Relaxed structures from a DFT study of CH3CHCHC(CH3)O adsorbed on Al/Ir-terminated IrAl(110)

They can include metastable forms and reference structures, such as a clean host or a free molecule. Learned potentials proposed many of the starting structures, and made any amorphous part.

A slab (Al32C5H8Ir32O), relaxed in rev-vdW-DF2 with the first 32 atoms held:
78
Lattice="10.4141 0 0 -3.4714 9.8185 0 0 0 22.5" pbc="T T F"
Ir 0.868 1.227 6
Al 3.471 1.227 6
Ir 6.075 1.227 6
Al 8.678 1.227 6
Al 0 3.682 6
Ir 2.603 3.682 6
Al 5.207 3.682 6
Ir 7.81 3.682 6
Ir -0.868 6.136 6
Al 1.736 6.136 6
Ir 4.339 6.136 6
Al 6.943 6.136 6
Al -1.736 8.591 6
Ir 0.868 8.591 6
Al 3.471 8.591 6
Ir 6.075 8.591 6
Al 0 0 8.126
Ir 2.603 0 8.126
Al 5.207 0 8.126
Ir 7.81 0 8.126
Ir -0.868 2.455 8.126
Al 1.736 2.455 8.126
Ir 4.339 2.455 8.126
Al 6.943 2.455 8.126
Al -1.736 4.909 8.126
Ir 0.868 4.909 8.126
Al 3.471 4.909 8.126
Ir 6.075 4.909 8.126
Ir -2.603 7.364 8.126
Al 0 7.364 8.126
Ir 2.603 7.364 8.126
Al 5.207 7.364 8.126
Ir 6.082 1.225 10.19
Ir 2.571 3.703 10.216
Al 5.208 3.69 10.236
Ir 7.84 3.657 10.209
Ir -0.839 6.12 10.197
Ir 4.336 6.14 10.195
Al -1.739 8.585 10.243
Ir 0.872 8.59 10.189
Ir 6.068 8.59 10.188
Al 3.468 1.241 10.278
Al 8.671 1.224 10.309
Ir 0.846 1.254 10.258
Al 0.001 3.667 10.332
Al 1.746 6.146 10.302
Al 6.942 6.134 10.271
Al 3.468 8.591 10.254
Ir 4.393 2.497 12.246
Ir -0.843 9.753 12.246
Ir 6.051 4.884 12.264
Ir -2.597 7.383 12.262
Ir 2.632 7.402 12.286
Ir 4.303 9.771 12.282
Ir 0.829 4.885 12.407
Al 8.602 4.949 12.405
Al 6.896 9.797 12.402
Al 5.194 0.027 12.528
Al 6.96 2.432 12.515
Ir -0.884 2.506 12.465
Al 3.456 4.936 12.499
Al 0.029 7.346 12.483
Al 5.227 7.331 12.542
Al 1.887 2.436 12.656
O 1.459 1.945 14.355
C 0.118 2.04 14.54
C -0.472 3.349 14.54
C 0.404 4.557 14.525
H 1.396 4.278 14.914
H -1.138 6.056 14.998
H 8.981 3.442 15.059
H 6.799 9.77 15.092
C -0.149 5.713 15.349
H 0.534 6.576 15.324
H 8.853 0.989 15.441
C 9.949 0.955 15.413
H -0.066 1.104 16.433
H -0.264 5.409 16.406

A slab (Al32C5H8Ir32O), relaxed in rev-vdW-DF2 with the first 32 atoms held:
78
Lattice="10.4141 0 0 -3.4714 9.8185 0 0 0 22.5" pbc="T T F"
Ir 0.868 1.227 6
Al 3.471 1.227 6
Ir 6.075 1.227 6
Al 8.678 1.227 6
Al 0 3.682 6
Ir 2.603 3.682 6
Al 5.207 3.682 6
Ir 7.81 3.682 6
Ir -0.868 6.136 6
Al 1.736 6.136 6
Ir 4.339 6.136 6
Al 6.943 6.136 6
Al -1.736 8.591 6
Ir 0.868 8.591 6
Al 3.471 8.591 6
Ir 6.075 8.591 6
Al 0 0 8.126
Ir 2.603 0 8.126
Al 5.207 0 8.126
Ir 7.81 0 8.126
Ir -0.868 2.455 8.126
Al 1.736 2.455 8.126
Ir 4.339 2.455 8.126
Al 6.943 2.455 8.126
Al -1.736 4.909 8.126
Ir 0.868 4.909 8.126
Al 3.471 4.909 8.126
Ir 6.075 4.909 8.126
Ir -2.603 7.364 8.126
Al 0 7.364 8.126
Ir 2.603 7.364 8.126
Al 5.207 7.364 8.126
Ir 0.901 1.215 10.224
Ir 6.073 1.236 10.19
Ir 2.597 3.692 10.198
Ir 7.8 3.688 10.192
Ir 4.335 6.136 10.191
Ir -0.911 6.161 10.235
Al 3.458 8.596 10.248
Ir 6.1 8.566 10.22
Al 8.677 1.237 10.27
Al 3.487 1.267 10.273
Al -0.005 3.686 10.259
Al 5.195 3.681 10.252
Al 1.721 6.146 10.276
Al 6.922 6.128 10.3
Al -1.759 8.561 10.283
Ir 0.807 8.628 10.254
Ir 2.479 0.019 12.334
Ir 7.794 0 12.263
Ir -0.881 2.491 12.275
Ir 4.346 2.484 12.286
Ir 0.829 4.911 12.277
Ir 6.02 4.857 12.272
Ir 2.61 7.393 12.253
Al 10.309 0.067 12.411
Al 5.26 0.062 12.454
Al 1.73 2.502 12.506
Al 3.422 4.929 12.536
Al 8.646 4.905 12.456
Al 5.159 7.345 12.476
Ir 7.753 7.392 12.482
Al 6.947 2.444 12.553
Al 0.061 7.312 12.567
O -0.065 8.658 13.993
C -1.242 9.254 14.393
C -2.423 8.349 14.465
C -2.283 6.937 14.647
H -1.259 6.581 14.822
H 7.095 8.826 14.887
H 7.043 5.119 15.175
H 3.247 1.112 15.281
H 6.088 6.605 15.306
C 7.093 6.183 15.446
C 2.394 0.453 15.492
H 1.486 1.065 15.592
H -0.904 9.749 16.45
H 7.352 6.248 16.518

A slab (Al32C5H8Ir32O), relaxed in rev-vdW-DF2 with the first 32 atoms held:
78
Lattice="10.4141 0 0 -3.4714 9.8185 0 0 0 22.5" pbc="T T F"
Ir 0.868 1.227 6
Al 3.471 1.227 6
Ir 6.075 1.227 6
Al 8.678 1.227 6
Al 0 3.682 6
Ir 2.603 3.682 6
Al 5.207 3.682 6
Ir 7.81 3.682 6
Ir -0.868 6.136 6
Al 1.736 6.136 6
Ir 4.339 6.136 6
Al 6.943 6.136 6
Al -1.736 8.591 6
Ir 0.868 8.591 6
Al 3.471 8.591 6
Ir 6.075 8.591 6
Al 0 0 8.126
Ir 2.603 0 8.126
Al 5.207 0 8.126
Ir 7.81 0 8.126
Ir -0.868 2.455 8.126
Al 1.736 2.455 8.126
Ir 4.339 2.455 8.126
Al 6.943 2.455 8.126
Al -1.736 4.909 8.126
Ir 0.868 4.909 8.126
Al 3.471 4.909 8.126
Ir 6.075 4.909 8.126
Ir -2.603 7.364 8.126
Al 0 7.364 8.126
Ir 2.603 7.364 8.126
Al 5.207 7.364 8.126
Ir 0.871 1.23 10.196
Ir 6.03 1.253 10.227
Al 0.001 3.679 10.244
Ir 2.649 3.674 10.236
Ir 7.817 3.686 10.163
Ir -0.883 6.147 10.19
Ir 0.835 8.614 10.178
Al 3.466 8.599 10.235
Ir 6.066 8.582 10.196
Al 3.458 1.244 10.323
Al 8.678 1.217 10.278
Al 5.225 3.703 10.309
Al 1.717 6.139 10.256
Ir 4.34 6.143 10.28
Al 6.938 6.132 10.302
Al -1.756 8.59 10.264
Ir 2.447 7.504 12.225
Ir -0.827 2.453 12.269
Ir 0.828 4.896 12.252
Ir 7.779 7.399 12.293
Ir -0.934 9.797 12.291
Ir 4.306 9.752 12.269
Al 7.055 2.384 12.423
Ir 6.252 4.766 12.362
Al 5.138 0.07 12.467
Al 1.743 2.453 12.489
Ir 4.384 2.565 12.481
Al -1.698 4.915 12.54
Al 3.342 5.036 12.477
Al -0.071 7.344 12.544
Al 5.167 7.274 12.625
Al 6.879 9.809 12.556
O 4.258 6.031 13.85
C 5.254 4.97 14.202
C 4.44 3.705 14.398
C 5.044 2.421 14.597
H 6.142 2.433 14.698
H 3.47 3.865 14.898
H 4.801 0.392 15.348
H 3.307 1.353 15.347
H 6.542 6.346 15.266
C 6.01 5.4 15.445
C 4.394 1.403 15.506
H 6.755 4.641 15.722
H 5.307 5.534 16.288
H 4.588 1.674 16.559

A slab (Al32C5H8Ir32O), relaxed in rev-vdW-DF2 with the first 32 atoms held:
78
Lattice="10.4141 0 0 -3.4714 9.8185 0 0 0 22.5" pbc="T T F"
Ir 0.868 1.227 6
Al 3.471 1.227 6
Ir 6.075 1.227 6
Al 8.678 1.227 6
Al 0 3.682 6
Ir 2.603 3.682 6
Al 5.207 3.682 6
Ir 7.81 3.682 6
Ir -0.868 6.136 6
Al 1.736 6.136 6
Ir 4.339 6.136 6
Al 6.943 6.136 6
Al -1.736 8.591 6
Ir 0.868 8.591 6
Al 3.471 8.591 6
Ir 6.075 8.591 6
Al 0 0 8.126
Ir 2.603 0 8.126
Al 5.207 0 8.126
Ir 7.81 0 8.126
Ir -0.868 2.455 8.126
Al 1.736 2.455 8.126
Ir 4.339 2.455 8.126
Al 6.943 2.455 8.126
Al -1.736 4.909 8.126
Ir 0.868 4.909 8.126
Al 3.471 4.909 8.126
Ir 6.075 4.909 8.126
Ir -2.603 7.364 8.126
Al 0 7.364 8.126
Ir 2.603 7.364 8.126
Al 5.207 7.364 8.126
Ir 0.872 1.225 10.191
Ir 6.05 1.253 10.243
Al 0 3.69 10.24
Ir 2.631 3.658 10.205
Ir 7.783 3.704 10.21
Ir -0.871 6.141 10.198
Ir 4.364 6.125 10.195
Ir 0.858 8.591 10.191
Al 3.465 8.589 10.243
Ir 6.08 8.589 10.191
Al 3.463 1.22 10.306
Al 8.669 1.242 10.283
Al 5.215 3.671 10.322
Al 1.733 6.138 10.275
Al 6.95 6.142 10.306
Al -1.74 8.589 10.256
Ir 4.338 9.765 12.246
Ir -0.818 2.495 12.251
Ir 0.847 4.886 12.266
Ir -2.58 7.396 12.289
Ir 2.623 7.385 12.265
Ir -0.906 9.771 12.284
Ir 4.337 2.506 12.432
Ir 6.05 4.844 12.402
Al 3.401 4.958 12.396
Al 1.693 9.808 12.419
Al 10.389 0.023 12.511
Al 1.756 2.434 12.503
Al 8.657 4.928 12.509
Al 0.026 7.334 12.536
Al 5.233 7.338 12.486
Al 7.094 2.436 12.736
O 6.743 2.017 14.495
C 4.688 3.247 14.538
C 5.36 4.601 14.466
C 5.445 2.054 14.741
H 4.561 5.344 14.655
H 3.712 3.233 15.041
H 1.848 9.774 15.248
H 7.314 4.201 15.4
H 6.792 5.902 15.45
C 6.445 4.861 15.517
H 3.812 0.886 15.565
C 4.908 0.923 15.572
H 6.032 4.7 16.531
H 5.258 1.086 16.608

A slab (Al32C5H8Ir32O), relaxed in rev-vdW-DF2 with the first 32 atoms held:
78
Lattice="10.4141 0 0 -3.4714 9.8185 0 0 0 22.5" pbc="T T F"
Ir 0.868 1.227 6
Al 3.471 1.227 6
Ir 6.075 1.227 6
Al 8.678 1.227 6
Al 0 3.682 6
Ir 2.603 3.682 6
Al 5.207 3.682 6
Ir 7.81 3.682 6
Ir -0.868 6.136 6
Al 1.736 6.136 6
Ir 4.339 6.136 6
Al 6.943 6.136 6
Al -1.736 8.591 6
Ir 0.868 8.591 6
Al 3.471 8.591 6
Ir 6.075 8.591 6
Al 0 0 8.126
Ir 2.603 0 8.126
Al 5.207 0 8.126
Ir 7.81 0 8.126
Ir -0.868 2.455 8.126
Al 1.736 2.455 8.126
Ir 4.339 2.455 8.126
Al 6.943 2.455 8.126
Al -1.736 4.909 8.126
Ir 0.868 4.909 8.126
Al 3.471 4.909 8.126
Ir 6.075 4.909 8.126
Ir -2.603 7.364 8.126
Al 0 7.364 8.126
Ir 2.603 7.364 8.126
Al 5.207 7.364 8.126
Ir 0.877 1.223 10.194
Ir 6.041 1.237 10.22
Ir 2.649 3.655 10.243
Ir 7.789 3.703 10.223
Ir -0.864 6.135 10.197
Ir 0.852 8.592 10.18
Al 3.478 8.582 10.239
Ir 6.081 8.589 10.191
Al 3.46 1.214 10.31
Al 8.689 1.224 10.274
Al 0.006 3.678 10.253
Al 5.194 3.65 10.283
Al 1.74 6.129 10.273
Ir 4.395 6.102 10.265
Al 6.971 6.165 10.266
Al -1.741 8.582 10.254
Ir 2.581 7.424 12.24
Ir -0.815 2.457 12.272
Ir 6.154 4.769 12.35
Ir 0.851 4.873 12.274
Ir -2.601 7.374 12.282
Ir -0.918 9.757 12.282
Ir 4.33 9.79 12.262
Al 7.067 2.388 12.407
Al 1.707 9.796 12.434
Al 1.752 2.422 12.498
Ir 4.387 2.46 12.471
Al -1.703 4.918 12.529
Al 3.354 4.976 12.498
Al 0.006 7.327 12.537
Al 5.227 7.414 12.509
Al 6.916 9.815 12.559
O 4.687 5.589 13.818
C 5.44 4.535 14.361
C 4.561 3.327 14.472
C 5.106 2.013 14.566
H 6.206 1.956 14.633
H 3.615 3.523 15
H 1.321 9.763 15.188
H 3.338 0.962 15.258
H 6.86 5.843 15.315
C 4.427 0.96 15.41
C 6.303 4.922 15.532
H 7.021 4.122 15.759
H 5.668 5.082 16.423
H 4.643 1.155 16.476
